Relaxed structures from a DFT study of Sb on Si's site at the intrinsic stacking fault on (111) in Si (Fd-3m)

They can include metastable forms, forms that only their symmetry keeps from distorting, and reference structures, such as a clean host or a free molecule. Many lattices were held, and may come from another functional. Learned potentials proposed many of the starting structures, and made any amorphous part.

A periodic cell with the fault and a point defect at one site (1 Sb and 191 Si atoms, charge +1), relaxed in r2SCAN:
192
Lattice="11.54 -6.6626 0 0 13.3252 0 0 0 25.1684" pbc="T T T"
Si 5.771 -3.331 2.328
Si 9.584 -3.294 2.324
Sb 0 0.001 2.331
Si 3.893 0.011 2.323
Si 7.693 0.001 2.327
Si 5.768 3.332 2.328
Si 9.602 3.287 2.323
Si 1.955 3.368 2.323
Si 0 6.666 2.328
Si 3.847 6.664 2.327
Si 7.646 6.674 2.324
Si 1.937 9.949 2.323
Si 7.689 -4.438 3.131
Si 5.792 -1.117 3.127
Si 9.612 -1.086 3.127
Si 3.851 2.224 3.131
Si 7.675 2.207 3.127
Si 5.748 5.546 3.127
Si 1.928 5.577 3.127
Si 0 8.88 3.131
Si 3.865 8.87 3.127
Si 2.087 -1.204 3.189
Si 0 2.412 3.189
Si 9.453 5.459 3.19
Si 7.687 -4.437 5.484
Si 1.938 -1.118 5.526
Si 5.773 -1.109 5.483
Si 9.614 -1.107 5.483
Si 0 2.24 5.527
Si 3.853 2.226 5.484
Si 7.692 2.219 5.483
Si 9.601 5.544 5.527
Si 1.925 5.556 5.483
Si 5.767 5.554 5.483
Si 0 8.877 5.484
Si 3.848 8.881 5.483
Si 9.607 -5.545 6.27
Si 3.865 -2.23 6.287
Si 7.694 -2.218 6.27
Si 1.933 1.117 6.27
Si 5.771 1.11 6.27
Si 9.614 1.112 6.27
Si 3.846 4.445 6.27
Si 7.675 4.432 6.287
Si 0 4.464 6.287
Si 1.926 7.774 6.27
Si 5.769 7.772 6.27
Si 0 11.094 6.27
Si 9.616 -5.551 8.624
Si 3.853 -2.224 8.635
Si 7.694 -2.22 8.623
Si 1.924 1.111 8.624
Si 5.77 1.11 8.623
Si 9.616 1.111 8.623
Si 3.846 4.443 8.623
Si 7.686 4.438 8.635
Si 0 4.451 8.635
Si 1.924 7.774 8.623
Si 5.77 7.773 8.623
Si 0 11.104 8.624
Si 5.776 -3.334 9.415
Si 9.616 -3.329 9.41
Si 0 0.001 9.407
Si 3.848 0 9.41
Si 7.693 0.001 9.409
Si 1.924 3.334 9.41
Si 5.764 3.329 9.415
Si 9.615 3.331 9.409
Si 0 6.67 9.415
Si 3.847 6.663 9.409
Si 7.692 6.663 9.409
Si 1.924 9.994 9.41
Si 5.772 -3.332 11.784
Si 9.616 -3.331 11.78
Si 0 0.001 11.779
Si 3.847 0.001 11.78
Si 7.693 0.001 11.78
Si 1.924 3.332 11.78
Si 5.768 3.331 11.784
Si 9.617 3.332 11.78
Si 0 6.666 11.784
Si 3.847 6.663 11.78
Si 7.693 6.664 11.78
Si 1.923 9.994 11.78
Si 9.617 -5.552 12.568
Si 3.847 -2.22 12.567
Si 7.694 -2.22 12.57
Si 1.923 1.111 12.569
Si 5.77 1.11 12.57
Si 9.616 1.112 12.57
Si 0 4.442 12.567
Si 3.846 4.443 12.57
Si 7.693 4.442 12.567
Si 1.924 7.774 12.57
Si 5.77 7.773 12.57
Si 0 11.105 12.569
Si 9.617 -5.551 14.939
Si 3.846 -2.22 14.937
Si 7.694 -2.22 14.94
Si 1.923 1.111 14.94
Si 5.77 1.111 14.94
Si 9.616 1.111 14.94
Si 0 4.442 14.937
Si 3.846 4.443 14.94
Si 7.694 4.443 14.937
Si 1.924 7.774 14.94
Si 5.77 7.774 14.94
Si 0 11.105 14.94
Si 5.769 -3.33 15.722
Si 9.617 -3.33 15.723
Si 0 0.001 15.725
Si 3.847 0 15.724
Si 7.694 0.001 15.725
Si 1.923 3.333 15.723
Si 5.772 3.333 15.722
Si 9.616 3.333 15.723
Si 0 6.662 15.722
Si 3.847 6.664 15.725
Si 7.694 6.663 15.723
Si 1.924 9.995 15.724
Si 5.767 -3.329 18.073
Si 9.616 -3.329 18.076
Si 0 0.001 18.078
Si 3.848 0.001 18.076
Si 7.693 0.001 18.078
Si 1.924 3.333 18.076
Si 5.773 3.334 18.073
Si 9.616 3.331 18.076
Si 0 6.66 18.073
Si 3.847 6.664 18.078
Si 7.692 6.664 18.076
Si 1.924 9.994 18.076
Si 7.69 -4.439 18.85
Si 3.85 2.224 18.85
Si 0 8.88 18.85
Si 1.924 -1.11 18.856
Si 5.77 -1.109 18.858
Si 9.617 -1.109 18.858
Si 0 2.223 18.856
Si 7.693 2.222 18.858
Si 1.924 5.553 18.858
Si 5.77 5.553 18.858
Si 9.616 5.553 18.856
Si 3.847 8.884 18.858
Si 7.683 -4.435 21.201
Si 1.927 -1.111 21.21
Si 5.77 -1.109 21.213
Si 9.616 -1.109 21.213
Si 0 2.226 21.21
Si 3.857 2.228 21.201
Si 7.694 2.221 21.213
Si 1.924 5.553 21.213
Si 5.769 5.554 21.213
Si 9.613 5.551 21.21
Si 0 8.873 21.201
Si 3.846 8.884 21.213
Si 9.606 -5.545 21.972
Si 3.849 -2.221 21.995
Si 7.693 -2.219 21.996
Si 1.934 1.118 21.972
Si 5.771 1.112 21.996
Si 9.616 1.111 21.996
Si 0 4.446 21.995
Si 3.847 4.444 21.996
Si 7.691 4.442 21.995
Si 1.924 7.774 21.996
Si 5.769 7.774 21.996
Si 0 11.093 21.972
Si 9.582 -5.531 24.322
Si 3.853 -2.224 24.349
Si 1.958 1.132 24.322
Si 7.686 4.439 24.349
Si 0 4.451 24.349
Si 0 11.066 24.322
Si 7.691 -2.218 24.351
Si 5.772 1.113 24.351
Si 9.616 1.109 24.351
Si 3.849 4.444 24.351
Si 1.924 7.772 24.351
Si 5.767 7.775 24.351
Si 0 0.001 24.939
Si 5.774 -3.332 25.143
Si 9.62 -3.32 25.136
Si 3.854 -0.006 25.136
Si 7.693 0.001 25.14
Si 1.92 3.342 25.136
Si 5.766 3.331 25.143
Si 9.607 3.33 25.136
Si 0 6.668 25.142
Si 3.847 6.664 25.14
Si 7.686 6.656 25.136
Si 1.934 9.993 25.136

A periodic cell with the fault and a point defect at one site (1 Sb and 191 Si atoms, charge +1), relaxed in r2SCAN:
192
Lattice="11.54 -6.6626 0 0 13.3252 0 0 0 25.1684" pbc="T T T"
Si 5.766 -3.328 2.337
Si 9.607 -3.328 2.343
Si 3.854 0.009 2.343
Si 7.693 0.001 2.338
Si 1.933 3.335 2.343
Si 5.774 3.335 2.337
Si 9.62 3.322 2.343
Si -0.001 6.658 2.337
Si 3.846 6.663 2.338
Si 7.686 6.67 2.343
Si 1.92 9.984 2.343
Si 0 0 2.541
Si 7.687 -4.437 3.13
Si 5.773 -1.111 3.128
Si 9.615 -1.107 3.128
Si 3.854 2.226 3.13
Si 7.691 2.22 3.128
Si 1.923 5.556 3.128
Si 5.767 5.553 3.128
Si 0 8.876 3.13
Si 3.849 8.882 3.128
Si 1.959 -1.13 3.157
Si 0 2.262 3.157
Si 9.582 5.533 3.158
Si 7.691 -4.439 5.484
Si 1.934 -1.116 5.508
Si 5.771 -1.109 5.483
Si 9.616 -1.109 5.484
Si 0 2.234 5.508
Si 3.849 2.224 5.485
Si 7.693 2.221 5.483
Si 9.606 5.547 5.508
Si 1.924 5.554 5.483
Si 5.769 5.553 5.484
Si 0 8.881 5.485
Si 3.847 8.884 5.483
Si 9.613 -5.549 6.269
Si 3.857 -2.226 6.278
Si 7.694 -2.219 6.267
Si 1.927 1.113 6.269
Si 5.771 1.111 6.267
Si 9.615 1.111 6.267
Si 3.846 4.444 6.267
Si 7.683 4.437 6.279
Si 0 4.455 6.278
Si 1.924 7.774 6.267
Si 5.769 7.773 6.266
Si 0 11.101 6.269
Si 9.615 -5.55 8.621
Si 3.85 -2.222 8.628
Si 7.693 -2.219 8.619
Si 1.924 1.112 8.621
Si 5.77 1.112 8.62
Si 9.616 1.111 8.62
Si 0 4.447 8.628
Si 3.847 4.443 8.62
Si 7.69 4.441 8.628
Si 1.923 7.774 8.62
Si 5.769 7.774 8.619
Si 0 11.104 8.621
Si 5.773 -3.332 9.409
Si 9.616 -3.329 9.406
Si 0 0.001 9.404
Si 3.848 0.001 9.406
Si 7.693 0.001 9.406
Si 1.924 3.333 9.407
Si 5.767 3.331 9.41
Si 9.616 3.331 9.406
Si 0 6.667 9.41
Si 3.847 6.664 9.406
Si 7.692 6.664 9.406
Si 1.924 9.994 9.406
Si 5.771 -3.331 11.779
Si 9.616 -3.33 11.776
Si 0 0.001 11.775
Si 3.847 0.002 11.776
Si 7.693 0.001 11.777
Si 1.924 3.332 11.777
Si 5.769 3.332 11.779
Si 9.617 3.332 11.776
Si 0 6.665 11.779
Si 3.847 6.664 11.777
Si 7.693 6.664 11.776
Si 1.923 9.994 11.776
Si 9.617 -5.551 12.564
Si 3.846 -2.22 12.563
Si 7.694 -2.219 12.566
Si 1.923 1.111 12.565
Si 5.77 1.111 12.567
Si 9.616 1.112 12.567
Si 0 4.442 12.563
Si 3.846 4.443 12.567
Si 7.694 4.443 12.563
Si 1.924 7.774 12.567
Si 5.77 7.773 12.566
Si 0 11.106 12.565
Si 9.617 -5.551 14.935
Si 3.846 -2.22 14.932
Si 7.693 -2.22 14.936
Si 1.923 1.111 14.936
Si 5.77 1.111 14.937
Si 9.616 1.111 14.937
Si 0 4.441 14.933
Si 3.846 4.443 14.937
Si 7.694 4.443 14.932
Si 1.924 7.774 14.937
Si 5.77 7.773 14.936
Si 0 11.105 14.936
Si 5.768 -3.329 15.717
Si 9.618 -3.331 15.72
Si 0 0.001 15.722
Si 3.846 0 15.72
Si 7.694 0.001 15.722
Si 1.923 3.332 15.72
Si 5.772 3.334 15.717
Si 9.617 3.333 15.72
Si 0 6.661 15.717
Si 3.847 6.664 15.722
Si 7.694 6.663 15.72
Si 1.924 9.996 15.72
Si 5.765 -3.328 18.067
Si 9.616 -3.33 18.072
Si 0 0 18.075
Si 3.848 0 18.073
Si 7.693 0.001 18.075
Si 1.924 3.333 18.073
Si 5.775 3.335 18.068
Si 9.616 3.33 18.073
Si -0.001 6.657 18.068
Si 3.846 6.663 18.075
Si 7.692 6.663 18.072
Si 1.924 9.993 18.073
Si 7.687 -4.438 18.842
Si 3.853 2.225 18.842
Si 0 8.877 18.842
Si 1.924 -1.111 18.854
Si 5.77 -1.11 18.856
Si 9.616 -1.11 18.856
Si 0 2.222 18.854
Si 7.693 2.221 18.856
Si 1.923 5.552 18.856
Si 5.77 5.553 18.856
Si 9.616 5.552 18.854
Si 3.847 8.884 18.856
Si 7.675 -4.431 21.191
Si 1.934 -1.116 21.21
Si 5.772 -1.108 21.21
Si 9.614 -1.109 21.21
Si 0 2.233 21.21
Si 3.864 2.232 21.192
Si 7.693 2.219 21.21
Si 9.607 5.546 21.21
Si 1.924 5.553 21.21
Si 5.767 5.554 21.21
Si 0 8.863 21.192
Si 3.846 8.881 21.21
Si 9.601 -5.543 21.953
Si 3.855 -2.225 21.996
Si 7.693 -2.218 21.998
Si 1.939 1.119 21.953
Si 5.772 1.11 21.998
Si 9.614 1.11 21.997
Si -0.001 4.45 21.996
Si 3.846 4.445 21.997
Si 7.686 4.439 21.996
Si 1.925 7.772 21.998
Si 5.768 7.773 21.998
Si 0 11.087 21.953
Si 9.453 -5.457 24.29
Si 3.851 -2.223 24.349
Si 2.087 1.205 24.291
Si 0 4.447 24.35
Si 7.689 4.44 24.349
Si 0.001 10.916 24.291
Si 7.675 -2.205 24.353
Si 5.792 1.119 24.353
Si 9.612 1.088 24.353
Si 3.864 4.457 24.353
Si 1.927 7.75 24.353
Si 5.748 7.781 24.353
Si 5.769 -3.331 25.151
Si 9.602 -3.286 25.156
Sb 0 0 25.15
Si 3.893 -0.01 25.155
Si 7.693 0 25.151
Si 5.771 3.334 25.151
Si 9.585 3.297 25.155
Si 1.938 3.377 25.155
Si -0.001 6.661 25.151
Si 3.847 6.663 25.152
Si 7.647 6.653 25.156
Si 1.956 9.959 25.155
